Relaxed point defects in Hf3O3N2 (Cmcm)

Each is one defect in a periodic cell, named by the atoms that it adds and removes. Nearby atoms may have rearranged, and its site needn't be the most stable one. Unless it was free, the lattice is the bulk crystal's, which may come from another functional.

Hf in place of one N atom (Hf31N19O30, charge -1), relaxed in r2SCAN:
80
Lattice="0 -10.5088 0 0 0 10.536 -10.0793 -5.2544 0" pbc="T T T"
Hf -0.002 -1.414 0.527
Hf -4.025 -12.082 0.613
Hf -6.057 -6.827 0.608
Hf -8.092 -12.094 0.674
Hf -1.992 -6.835 0.667
N -6.055 -12.63 0.825
N -8.103 -7.357 0.764
N -4.028 -7.377 0.826
N -1.977 -2.106 0.763
O -0.001 -9.982 1.094
O -4.089 -10.106 1.186
O -5.973 -4.852 1.186
O -8.351 -10.081 1.279
O -1.717 -4.829 1.276
O -8.009 -13.45 2.525
Hf -0.002 -8.439 2.518
O -2.072 -8.18 2.533
Hf -4.077 -8.575 2.606
Hf -8.325 -8.327 2.621
O -6.097 -7.882 2.612
Hf -6.005 -3.323 2.606
Hf -1.749 -3.077 2.619
O -3.984 -2.614 2.611
O 0.001 -1.869 2.618
Hf -10.077 -10.641 2.83
O -8.275 -10.069 4.015
O -4.085 -10.11 4.049
O -5.992 -4.857 4.049
O -1.807 -4.818 4.014
O -0.001 -9.94 4.064
N -6.036 -12.668 4.396
N -10.077 -12.442 4.367
N -4.045 -7.41 4.396
N -8.095 -7.34 4.481
N -1.982 -2.087 4.482
Hf -4.022 -12.081 4.626
Hf -6.056 -6.827 4.632
Hf -8.017 -12.063 4.67
Hf -2.063 -6.811 4.667
Hf -0.001 -1.387 4.709
Hf -10.078 -14.165 5.794
Hf -4.04 -9.051 5.858
Hf -8.087 -9.003 5.866
Hf -6.037 -3.796 5.857
Hf -1.992 -3.749 5.864
N -8.041 -13.686 6.119
N -6.053 -8.46 6.082
N -2.036 -8.434 6.117
N -4.024 -3.203 6.081
N 0.001 -3.157 6.104
O -8.012 -10.981 6.473
O -4.03 -11.017 6.475
O -6.049 -5.763 6.477
O -2.069 -5.728 6.47
O -10.077 -5.641 6.511
O -6.03 -13.181 7.913
Hf -4.02 -12.561 7.9
Hf -8.039 -12.529 7.915
O -8.061 -7.937 7.881
O -4.048 -7.929 7.912
O 0 -7.827 7.888
Hf -10.076 -7.287 7.869
Hf -6.054 -7.308 7.9
Hf -2.035 -7.275 7.912
O -2.017 -2.686 7.883
O -0.014 -0.469 9.223
O -4.008 -11.01 9.301
O -6.081 -5.756 9.301
O -8.081 -11.009 9.367
O -2.009 -5.752 9.362
N -10.078 -8.43 9.638
N -8.08 -13.692 9.697
N -6.062 -8.469 9.71
N -1.999 -8.432 9.698
N -4.016 -3.214 9.709
Hf 0 -9.032 9.787
Hf -4.03 -9.033 9.922
Hf -6.047 -3.777 9.922
Hf -1.969 -3.783 9.946
Hf -8.109 -9.04 9.951

Hf in place of one N atom (Hf31N19O30, charge -3), loosely relaxed in r2SCAN:
80
Lattice="0 -10.5088 0 0 0 10.536 -10.0793 -5.2544 0" pbc="T T T"
Hf -0.001 -1.407 0.509
Hf -4.005 -12.096 0.61
Hf -6.081 -6.845 0.602
Hf -8.051 -12.122 0.702
Hf -2.036 -6.863 0.691
N -5.996 -12.667 0.815
N -8.119 -7.37 0.765
N -4.084 -7.405 0.821
N -1.963 -2.118 0.76
O -10.077 -15.263 1.128
O -4.052 -10.126 1.2
O -6.022 -4.873 1.196
O -8.343 -10.086 1.281
O -1.727 -4.834 1.281
Hf -10.074 -13.574 2.347
Hf -4.093 -8.575 2.613
Hf -8.344 -8.324 2.62
O -6.122 -7.867 2.628
Hf -5.986 -3.326 2.61
Hf -1.734 -3.07 2.62
O -3.957 -2.605 2.631
O -0.001 -1.857 2.625
O -7.932 -13.38 2.666
O -2.145 -8.114 2.655
Hf -0.001 -5.387 2.808
O -8.26 -10.075 3.997
O -1.824 -4.821 4
O -4.112 -10.113 4.058
O -0.005 -9.935 4.057
O -5.963 -4.86 4.061
N -5.99 -12.667 4.427
N -10.077 -12.416 4.353
N -4.087 -7.406 4.424
N -8.11 -7.344 4.484
N -1.966 -2.09 4.488
Hf -8.007 -12.091 4.615
Hf -4.002 -12.078 4.637
Hf -6.077 -6.824 4.64
Hf -2.07 -6.835 4.616
Hf -10.078 -6.61 4.699
Hf -10.078 -14.149 5.742
Hf -8.101 -9.021 5.863
Hf -4.051 -9.035 5.863
Hf -6.026 -3.779 5.863
Hf -1.976 -3.765 5.865
N -8.038 -13.688 6.095
N -6.075 -8.468 6.086
N -10.078 -8.419 6.119
N -2.039 -8.436 6.097
N -4.001 -3.212 6.088
O -7.991 -10.99 6.45
O -4.005 -11.011 6.485
O -6.075 -5.758 6.486
O -2.082 -5.736 6.452
O -10.072 -5.627 6.51
O -6.004 -13.176 7.886
Hf -4.004 -12.57 7.9
Hf -8.052 -12.545 7.914
O -8.072 -7.928 7.874
O -4.076 -7.921 7.883
O 0 -7.782 7.898
Hf -10.076 -7.258 7.875
Hf -6.07 -7.316 7.898
Hf -2.026 -7.294 7.913
O -2.004 -2.672 7.874
O -0.022 -0.439 9.238
O -8.111 -11.017 9.339
O -4.019 -11.025 9.305
O -6.067 -5.772 9.304
O -1.99 -5.765 9.346
N -10.077 -8.44 9.622
N -8.028 -13.704 9.665
N -6.09 -8.49 9.696
N -2.052 -8.451 9.666
N -3.986 -3.237 9.691
Hf -4.04 -9.039 9.925
Hf 0 -8.955 9.913
Hf -6.037 -3.782 9.921
Hf -8.123 -9.072 9.953
Hf -1.955 -3.812 9.955

Hf in place of one N atom (Hf31N19O30, charge +2, atomic moments summing to 0.7 μB), relaxed in r2SCAN:
80
Lattice="0 -10.5088 0 0 0 10.536 -10.0793 -5.2544 0" pbc="T T T"
Hf -8.106 -12.098 0.639
Hf -4.07 -12.024 0.572
Hf -6.013 -6.77 0.572
Hf -1.972 -6.841 0.639
Hf -0.002 -1.518 0.563
N -6.087 -12.593 0.808
N -8.06 -7.359 0.817
N -3.995 -7.341 0.81
N -2.02 -2.104 0.817
O -10.07 -15.351 1.166
O -4.072 -10.063 1.186
O -5.996 -4.807 1.187
O -8.427 -10.078 1.316
O -1.655 -4.823 1.315
O -8.05 -13.302 2.546
Hf -0.003 -8.49 2.508
Hf -4.014 -8.54 2.608
Hf -7.991 -8.387 2.616
O -2.032 -8.05 2.557
O -6.016 -7.847 2.608
Hf -6.068 -3.285 2.608
Hf -2.091 -3.132 2.612
O -0.002 -2.819 2.644
O -4.067 -2.591 2.608
Hf -10.076 -10.58 2.816
O -10.075 -15.266 4.03
O -8.304 -10.059 3.992
O -1.76 -4.803 3.99
O -4.074 -10.062 4.051
O -6.002 -4.807 4.05
N -10.075 -12.388 4.282
N -6.054 -12.626 4.413
N -4.028 -7.369 4.413
N -8.059 -7.334 4.417
N -2.024 -2.08 4.416
Hf -8.02 -12.051 4.708
Hf -4.06 -12.018 4.666
Hf -6.021 -6.763 4.667
Hf -2.059 -6.799 4.698
Hf -0.002 -1.485 4.664
Hf -10.077 -14.252 5.798
Hf -8.068 -8.982 5.89
Hf -4.035 -9.019 5.868
Hf -6.043 -3.766 5.867
Hf -2.011 -3.73 5.888
N -8.077 -13.659 6.089
N -6.048 -8.425 6.081
N -1.997 -8.403 6.083
N -4.03 -3.17 6.082
N 0 -3.14 6.068
O -8.014 -10.954 6.475
O -4.031 -10.984 6.486
O -6.052 -5.73 6.485
O -2.073 -5.701 6.468
O -0.001 -0.437 6.469
O -6.057 -13.17 7.903
Hf -8.072 -12.517 7.92
Hf -4.042 -12.542 7.899
O -8.065 -7.96 7.887
O -4.02 -7.916 7.899
O 0.001 -7.886 7.891
Hf -10.078 -7.295 7.876
Hf -6.033 -7.288 7.9
Hf -2.001 -7.261 7.916
O -2.014 -2.708 7.888
O -4.023 -10.983 9.293
O -6.064 -5.728 9.293
O -0.016 -0.533 9.282
O -8.09 -10.99 9.375
O -1.987 -5.735 9.371
N -8.104 -13.678 9.709
N -10.078 -8.437 9.668
N -6.051 -8.436 9.705
N -1.976 -8.421 9.705
N -4.026 -3.183 9.707
Hf -0.002 -9.091 9.826
Hf -8.09 -9.022 9.917
Hf -4.019 -9.007 9.911
Hf -6.057 -3.755 9.91
Hf -1.989 -3.769 9.916

Hf in place of one N atom (Hf31N19O30, charge +4, atomic moments summing to 0.7 μB), loosely relaxed in r2SCAN:
80
Lattice="0 -10.5088 0 0 0 10.536 -10.0793 -5.2544 0" pbc="T T T"
Hf -8.032 -12.1 0.587
Hf -4.053 -12.023 0.569
Hf -6.027 -6.769 0.568
Hf -2.046 -6.843 0.589
Hf 0 -1.545 0.581
N -6.07 -12.593 0.802
N -8.06 -7.385 0.819
N -4.01 -7.339 0.803
N -2.019 -2.129 0.82
O -10.074 -15.327 1.159
O -4.048 -10.058 1.187
O -6.025 -4.803 1.189
O -8.486 -10.13 1.362
O -1.6 -4.874 1.357
O -8.079 -13.181 2.548
Hf -0.003 -8.552 2.554
Hf -4.008 -8.533 2.611
Hf -7.97 -8.397 2.619
O -6.003 -7.861 2.609
O -2.001 -7.936 2.552
Hf -6.071 -3.276 2.612
Hf -2.108 -3.143 2.617
O -4.075 -2.601 2.608
O 0 -2.782 2.651
Hf -10.077 -10.639 2.802
O -8.372 -10.074 3.963
O -4.053 -10.054 4.047
O -6.018 -4.799 4.045
O -1.697 -4.819 3.961
O -10.073 -15.248 4.062
N -10.078 -12.312 4.188
N -6.055 -12.617 4.416
N -8.055 -7.351 4.413
N -4.025 -7.361 4.416
N -2.025 -2.097 4.412
Hf -0.001 -1.513 4.646
Hf -7.996 -12.063 4.743
Hf -4.057 -12.015 4.664
Hf -6.022 -6.76 4.665
Hf -2.084 -6.809 4.742
Hf 0.001 -9.055 5.898
Hf -8.07 -8.972 5.897
Hf -4.046 -9.028 5.869
Hf -6.032 -3.773 5.868
Hf -2.009 -3.719 5.895
N -8.099 -13.649 6.075
N -6.046 -8.427 6.078
N -1.979 -8.394 6.073
N -4.033 -3.173 6.077
N 0 -3.127 6.07
O -4.026 -10.985 6.482
O -7.995 -10.948 6.47
O -6.058 -5.73 6.482
O -2.088 -5.694 6.468
O -0.003 -0.45 6.488
O -6.072 -13.18 7.896
Hf -8.062 -12.506 7.918
Hf -4.051 -12.542 7.894
O -8.066 -7.972 7.892
O -4.007 -7.926 7.895
O 0 -7.914 7.893
Hf -6.026 -7.288 7.893
Hf -2.013 -7.251 7.918
O -2.014 -2.719 7.891
Hf 0 -2.041 7.887
O -4.015 -10.987 9.291
O -6.069 -5.732 9.291
O -0.009 -0.514 9.291
O -8.045 -10.974 9.368
O -2.033 -5.72 9.364
N -8.108 -13.665 9.72
N -6.052 -8.438 9.7
N -1.973 -8.409 9.72
N -4.028 -3.185 9.702
N 0 -3.165 9.678
Hf -0.001 -9.093 9.823
Hf -8.089 -9.002 9.889
Hf -4.04 -9.025 9.903
Hf -6.038 -3.772 9.904
Hf -1.991 -3.749 9.891

Hf in place of one N atom (Hf31N19O30, charge +6, atomic moments summing to 0.5 μB), loosely relaxed in r2SCAN:
80
Lattice="0 -10.5088 0 0 0 10.536 -10.0793 -5.2544 0" pbc="T T T"
Hf 0 -1.547 0.548
Hf -7.911 -12.07 0.587
Hf -4.019 -12.004 0.567
Hf -6.059 -6.75 0.567
Hf -2.168 -6.813 0.587
N -6.025 -12.571 0.796
N -8.083 -7.384 0.846
N -4.053 -7.317 0.797
N -1.996 -2.13 0.848
O -10.078 -15.237 1.1
O -4.057 -10.042 1.175
O -6.016 -4.788 1.176
O -8.498 -10.161 1.379
O -1.583 -4.906 1.378
O -8.12 -13.216 2.456
O -1.96 -7.959 2.463
Hf -4.004 -8.544 2.616
Hf -7.928 -8.403 2.639
O -5.982 -7.861 2.611
Hf -6.075 -3.288 2.617
Hf -2.151 -3.15 2.638
O -4.096 -2.602 2.61
Hf -0.001 -8.684 2.662
O 0 -2.95 2.731
Hf -10.077 -10.516 2.825
N -10.078 -12.254 4.034
O -8.361 -10.056 3.986
O -4.042 -10.047 4.043
O -6.028 -4.793 4.043
O -1.717 -4.803 3.985
O -10.077 -15.27 4.106
N -6.087 -12.609 4.401
N -3.994 -7.354 4.402
N -8.041 -7.346 4.411
N -2.038 -2.092 4.411
Hf -8.01 -12.05 4.741
Hf -4.078 -12.008 4.662
Hf -6.001 -6.754 4.663
Hf -2.069 -6.797 4.738
Hf -0.001 -1.578 4.665
Hf -8.041 -8.973 5.906
Hf -4.029 -9.027 5.868
Hf -6.05 -3.773 5.867
Hf -2.038 -3.721 5.904
Hf 0 -9.111 5.994
N -8.127 -13.638 6.073
N -6.025 -8.418 6.075
N -1.953 -8.384 6.071
N -4.054 -3.164 6.073
N 0 -3.157 6.061
O -8.003 -10.95 6.47
O -4.035 -10.98 6.479
O -6.05 -5.725 6.479
O -2.076 -5.698 6.47
O -0.003 -0.498 6.508
O -6.089 -13.185 7.908
Hf -8.053 -12.484 7.918
Hf -4.058 -12.532 7.887
O -8.059 -7.988 7.893
O -3.989 -7.931 7.909
O 0 -7.947 7.895
Hf -6.019 -7.277 7.887
Hf -2.021 -7.229 7.917
O -2.022 -2.735 7.893
Hf 0 -2.087 7.871
O -3.978 -10.976 9.285
O -6.104 -5.722 9.286
O -0.004 -0.525 9.256
O -7.992 -10.953 9.36
O -2.092 -5.7 9.359
Hf 0.001 -9.141 9.746
N -6.054 -8.426 9.706
N -4.025 -3.171 9.707
N -0.001 -3.15 9.692
N -8.14 -13.625 9.769
N -1.938 -8.37 9.772
Hf -8.078 -8.992 9.877
Hf -4.056 -9.027 9.89
Hf -6.023 -3.773 9.892
Hf -2.001 -3.739 9.878

Hf in place of one N atom (Hf31N19O30, charge -2, atomic moments summing to 0.8 μB), relaxed in r2SCAN:
80
Lattice="0 -10.5088 0 0 0 10.536 -10.0793 -5.2544 0" pbc="T T T"
Hf -0.002 -1.411 0.517
Hf -4.017 -12.091 0.614
Hf -6.067 -6.837 0.607
Hf -8.078 -12.113 0.696
Hf -2.011 -6.849 0.685
N -6.026 -12.657 0.823
N -8.111 -7.362 0.763
N -4.057 -7.399 0.823
N -1.97 -2.112 0.76
O -0.005 -9.991 1.1
O -4.071 -10.117 1.194
O -5.993 -4.864 1.193
O -8.348 -10.084 1.28
O -1.725 -4.831 1.277
Hf -10.078 -13.607 2.401
O -7.955 -13.415 2.638
Hf -4.088 -8.575 2.615
Hf -8.332 -8.323 2.621
O -2.124 -8.137 2.632
O -6.113 -7.871 2.622
Hf -5.993 -3.327 2.616
Hf -1.743 -3.072 2.619
O -3.966 -2.605 2.622
O 0.001 -1.866 2.618
Hf -10.076 -10.637 2.814
O -8.266 -10.072 4.003
O -1.815 -4.821 4.003
O -4.104 -10.112 4.057
O -0.002 -9.935 4.05
O -5.969 -4.859 4.061
N -6.003 -12.667 4.419
N -10.077 -12.426 4.354
N -4.075 -7.409 4.417
N -8.105 -7.342 4.483
N -1.971 -2.09 4.484
Hf -8.009 -12.082 4.631
Hf -4.008 -12.078 4.636
Hf -6.069 -6.824 4.64
Hf -2.069 -6.828 4.629
Hf 0 -1.362 4.697
Hf -10.078 -14.155 5.753
Hf -8.096 -9.014 5.863
Hf -4.046 -9.042 5.863
Hf -6.03 -3.786 5.863
Hf -1.981 -3.76 5.863
N -8.04 -13.685 6.103
N -6.066 -8.465 6.088
N -10.078 -8.417 6.11
N -2.037 -8.432 6.103
N -4.009 -3.208 6.089
O -8.002 -10.987 6.457
O -4.012 -11.014 6.485
O -6.066 -5.76 6.487
O -2.076 -5.733 6.457
O -10.076 -5.633 6.506
O -6.02 -13.181 7.903
Hf -4.011 -12.566 7.901
Hf -8.047 -12.533 7.91
O -8.066 -7.933 7.878
O -4.059 -7.928 7.901
O 0 -7.807 7.891
Hf -10.075 -7.275 7.866
Hf -6.063 -7.313 7.901
Hf -2.03 -7.279 7.907
O -2.01 -2.68 7.879
O -0.015 -0.457 9.226
O -4.014 -11.018 9.306
O -6.076 -5.765 9.305
O -8.099 -11.015 9.354
O -1.997 -5.758 9.354
N -10.077 -8.433 9.63
N -8.059 -13.699 9.68
N -6.075 -8.483 9.705
N -2.022 -8.44 9.681
N -4.003 -3.227 9.702
Hf -0.001 -9.005 9.829
Hf -4.035 -9.036 9.924
Hf -6.043 -3.78 9.924
Hf -1.962 -3.798 9.948
Hf -8.117 -9.059 9.953

O in place of one N atom (Hf60N39O61, charge +1), loosely relaxed in r2SCAN:
160
Lattice="8.0635 10.5088 0 -8.0635 0 -10.536 -4.0317 10.5088 10.536" pbc="T T T"
N -2.017 8.423 -9.704
O -0.001 11.007 -9.349
Hf -8.064 1.978 -7.85
O -6.077 2.649 -7.95
Hf -2.018 7.271 -7.904
O -4.032 7.901 -7.908
O -0.001 7.912 -7.91
O -6.052 5.717 -6.49
O -2.021 5.715 -6.487
O -4.025 10.974 -6.495
O -0.001 10.972 -6.499
N -8.063 3.15 -6.105
N -4.043 3.161 -6.112
N -6.048 8.416 -6.105
N -2.017 8.414 -6.104
Hf -2.018 3.746 -5.875
Hf -6.048 3.753 -5.867
Hf -4.033 8.999 -5.872
Hf -0.001 8.987 -5.866
Hf -2.016 14.26 -5.868
Hf -4.032 1.511 -4.672
Hf -6.047 6.773 -4.67
Hf -2.018 6.771 -4.669
Hf -4.032 12.022 -4.669
Hf 0.001 12.023 -4.647
N -2.019 2.101 -4.438
N -8.063 7.357 -4.44
N -4.031 7.356 -4.438
N 0 7.357 -4.438
N -2.015 12.61 -4.438
N 2.018 12.611 -4.437
O -6.042 4.797 -4.055
O -4.032 10.055 -4.056
O 0 10.055 -4.058
O 4.033 10.054 -4.056
O -2.017 15.305 -4.059
O -2.013 4.795 -4.048
O -4.023 2.609 -2.627
Hf -2.016 3.246 -2.642
O -10.08 7.865 -2.641
O -6.048 7.87 -2.638
O -2.015 7.866 -2.634
O 2.017 7.868 -2.633
Hf -8.064 8.502 -2.641
Hf -4.032 8.501 -2.636
Hf 0.001 8.5 -2.634
Hf 4.034 8.499 -2.64
O -4.033 13.124 -2.637
O 0.003 13.119 -2.64
Hf -6.046 13.755 -2.639
Hf -2.018 13.756 -2.634
Hf 2.019 13.754 -2.634
O -6.057 4.798 -1.223
O -2.023 4.792 -1.213
O 2.023 4.795 -1.212
O -8.073 10.059 -1.225
O -4.032 10.054 -1.222
O 0 10.054 -1.222
O 4.042 10.057 -1.224
O -6.036 15.311 -1.223
O -2.019 15.31 -1.223
N -1.997 2.114 -0.806
N -8.067 7.364 -0.834
N -4.032 7.354 -0.835
N 0.001 7.355 -0.837
N 4.035 7.36 -0.832
N -6.053 12.613 -0.832
N -2.016 12.612 -0.836
N 2.021 12.61 -0.831
N -4.031 17.884 -0.831
Hf 0 1.469 -0.651
Hf -6.051 6.774 -0.606
Hf -2.014 6.772 -0.604
Hf 2.015 6.775 -0.603
Hf -8.059 12.019 -0.614
Hf -4.032 12.022 -0.606
Hf -0.002 12.022 -0.603
Hf 4.028 12.016 -0.612
Hf -6.044 17.284 -0.604
Hf -2.016 17.283 -0.604
Hf -2.066 3.75 0.602
Hf 2.065 3.752 0.6
Hf -8.061 9.005 0.598
Hf -4.032 9.001 0.598
Hf -0.001 9.002 0.6
Hf 4.029 9.004 0.6
Hf -6.037 14.263 0.596
Hf -2.017 14.26 0.599
Hf 2.004 14.262 0.598
Hf -4.032 19.508 0.603
O 0 3.169 0.845
N -6.047 8.417 0.829
N -2.016 8.409 0.829
N 2.014 8.412 0.829
N -8.069 13.692 0.825
N -4.032 13.671 0.829
N -0.001 13.671 0.829
N 4.036 13.689 0.826
N -2.016 18.932 0.832
O -1.991 5.707 1.218
O 1.99 5.71 1.219
O -8.056 10.984 1.209
O -4.03 10.973 1.214
O -0.004 10.973 1.215
O 4.022 10.982 1.21
O -6.044 16.23 1.214
O -2.016 16.23 1.214
O 2.011 16.228 1.213
Hf -6.05 7.271 2.629
Hf -2.015 7.271 2.633
Hf 2.013 7.272 2.635
O -4.032 7.898 2.63
O 0 7.905 2.63
Hf -8.064 12.526 2.632
Hf -4.034 12.524 2.628
Hf -0.002 12.525 2.632
Hf 4.029 12.524 2.635
O -6.057 13.152 2.626
O -2.018 13.156 2.631
O 2.022 13.15 2.625
O 6.075 13.156 2.585
Hf -2.016 17.78 2.631
O -0.003 18.414 2.628
O -2.01 5.715 4.044
O -8.072 10.973 4.041
O -4.032 10.971 4.045
O -0.001 10.974 4.047
O -2.016 16.225 4.049
O 2.015 16.223 4.045
N -6.048 8.414 4.43
N -2.016 8.413 4.431
N -4.036 13.669 4.43
N 0.001 13.671 4.431
N 4.042 13.67 4.424
N -2.016 18.923 4.432
Hf -4.033 8.999 4.659
Hf -0.001 9.003 4.662
Hf -2.018 14.255 4.661
Hf 2.016 14.255 4.662
Hf 0 19.506 4.663
Hf -2.013 6.77 5.863
Hf -4.033 12.02 5.858
Hf 0 12.023 5.864
Hf -2.014 17.279 5.866
Hf 2.013 17.276 5.862
N -2.018 12.61 6.099
N 2.016 12.61 6.097
N 0 17.863 6.098
N 4.031 17.86 6.095
O -4.033 10.051 6.481
O -0.001 10.055 6.482
O -2.02 15.306 6.489
O 2.013 15.305 6.481
O -4.033 13.107 7.909
O -0.007 13.122 7.908
Hf -2.015 13.756 7.893
O 2.017 18.374 7.898
Hf 4.033 19 7.883
O -4.031 10.065 9.297
N -2.035 12.624 9.729

N in place of one O atom (Hf60N41O59, charge -1), relaxed in r2SCAN:
160
Lattice="8.0635 10.5088 0 -8.0635 0 -10.536 -4.0317 10.5088 10.536" pbc="T T T"
N -2.005 8.411 -9.709
O 0.001 10.974 -9.316
Hf -8.065 2.021 -7.901
O -6.049 2.645 -7.902
Hf -2.022 7.278 -7.9
O 0.002 7.905 -7.903
O -4.01 7.953 -7.902
O -6.044 5.714 -6.479
O -2.019 5.719 -6.486
O -4.029 10.974 -6.488
O -0.001 10.974 -6.488
N -8.064 3.163 -6.099
N -4.033 3.161 -6.1
N -6.025 8.414 -6.075
N -2.005 8.412 -6.093
Hf -6.049 3.755 -5.867
Hf -2.018 3.75 -5.868
Hf -4.03 8.997 -5.872
Hf 0.002 9 -5.861
Hf -2.017 14.263 -5.867
Hf -4.032 1.515 -4.667
Hf -6.045 6.779 -4.672
Hf -2.011 6.773 -4.662
Hf -4.034 12.02 -4.668
Hf -0.001 12.022 -4.667
N -2.015 2.101 -4.436
N -8.065 7.347 -4.442
N -4.022 7.352 -4.426
N 0.004 7.359 -4.425
N -2.018 12.607 -4.435
N 2.016 12.606 -4.436
O 0 10.056 -4.051
O 4.032 10.055 -4.05
O -6.043 4.796 -4.046
O -2.009 4.798 -4.049
O -4.027 10.056 -4.049
O -2.023 15.305 -4.046
Hf -8.065 8.508 -2.66
O -4.032 2.616 -2.635
Hf -2.016 3.245 -2.631
O -10.082 7.876 -2.638
O -6.051 7.878 -2.639
O -2.013 7.878 -2.63
O 2.018 7.876 -2.63
Hf -4.032 8.5 -2.634
Hf 0.002 8.508 -2.609
Hf 4.033 8.5 -2.629
O -4.032 13.125 -2.634
O -0.001 13.126 -2.637
Hf -6.049 13.75 -2.635
Hf -2.015 13.752 -2.636
Hf 2.014 13.752 -2.635
O -6.057 4.796 -1.219
O -2.023 4.797 -1.222
O 2.022 4.796 -1.222
O -8.065 10.056 -1.217
O -4.04 10.057 -1.22
O 0.001 10.056 -1.221
O 4.039 10.056 -1.22
O -6.042 15.305 -1.219
O -2.015 15.307 -1.219
N -2.017 2.099 -0.833
N 0.001 7.347 -0.827
N -8.068 7.359 -0.843
N -4.044 7.352 -0.842
N 4.043 7.352 -0.838
N -6.047 12.609 -0.832
N -2.016 12.607 -0.832
N 2.014 12.606 -0.832
N -4.029 17.865 -0.838
Hf -0.001 1.515 -0.6
Hf -6.053 6.772 -0.607
Hf -2.02 6.78 -0.596
Hf 2.019 6.779 -0.594
Hf -8.063 12.021 -0.602
Hf -4.031 12.021 -0.601
Hf -0.001 12.006 -0.601
Hf 4.03 12.023 -0.6
Hf -6.045 17.279 -0.601
Hf -2.014 17.281 -0.607
Hf -2.018 3.755 0.6
Hf 2.016 3.755 0.6
Hf -8.067 8.999 0.593
Hf -4.037 8.997 0.604
Hf 4.035 8.998 0.608
Hf -6.05 14.257 0.6
Hf -2.013 14.254 0.599
Hf 2.013 14.255 0.599
Hf -4.029 19.509 0.599
Hf -0.001 8.974 0.674
N -0.001 3.162 0.831
N -6.06 8.411 0.825
N -2.041 8.415 0.807
N 2.04 8.414 0.808
N -8.066 13.67 0.832
N -4.033 13.673 0.833
N 0 13.672 0.833
N 4.032 13.671 0.832
N -2.017 18.922 0.831
O -2.021 5.715 1.21
O 2.019 5.714 1.212
O -8.065 10.972 1.22
O -4.038 10.974 1.219
O -0.001 10.974 1.22
O 4.037 10.974 1.219
O -6.052 16.226 1.22
O -2.014 16.226 1.216
O 2.018 16.226 1.217
Hf -6.044 7.276 2.631
Hf -1.966 7.282 2.633
Hf 1.963 7.282 2.634
N -0.001 7.941 2.634
O -4.055 7.952 2.633
Hf -8.066 12.528 2.634
Hf -4.033 12.527 2.634
Hf -0.001 12.525 2.634
Hf 4.031 12.528 2.634
O -6.048 13.156 2.634
O -2.018 13.155 2.634
O 2.015 13.154 2.634
O 6.046 13.156 2.634
Hf -2.017 17.78 2.634
O -0.004 18.413 2.634
O -8.066 10.973 4.049
O -4.036 10.974 4.049
O -0.001 10.974 4.047
O 2.019 16.224 4.048
O -2.021 5.715 4.056
O -2.02 16.225 4.051
N -6.059 8.41 4.44
N -4.034 13.673 4.435
N -0.001 13.672 4.434
N 4.032 13.671 4.435
N -2.016 18.922 4.437
N -2.042 8.415 4.459
Hf -0.001 8.974 4.594
Hf -4.037 8.997 4.66
Hf -2.014 14.254 4.669
Hf 2.013 14.254 4.668
Hf -0.004 19.508 4.669
Hf -2.019 6.779 5.862
Hf -4.031 12.023 5.868
Hf -0.001 12.005 5.868
Hf -2.019 17.281 5.874
Hf 2.013 17.278 5.868
N -2.015 12.607 6.1
N 2.013 12.606 6.1
N -0.003 17.864 6.105
N 4.02 17.861 6.106
O -4.04 10.057 6.487
O -0.002 10.056 6.488
O -2.016 15.307 6.487
O 2.008 15.304 6.487
O -4.032 13.126 7.902
O -0.001 13.124 7.905
Hf -2.014 13.752 7.904
O 2.016 18.381 7.902
Hf 4.031 19.009 7.897
O -4.033 10.055 9.318
N -2.016 12.607 9.703
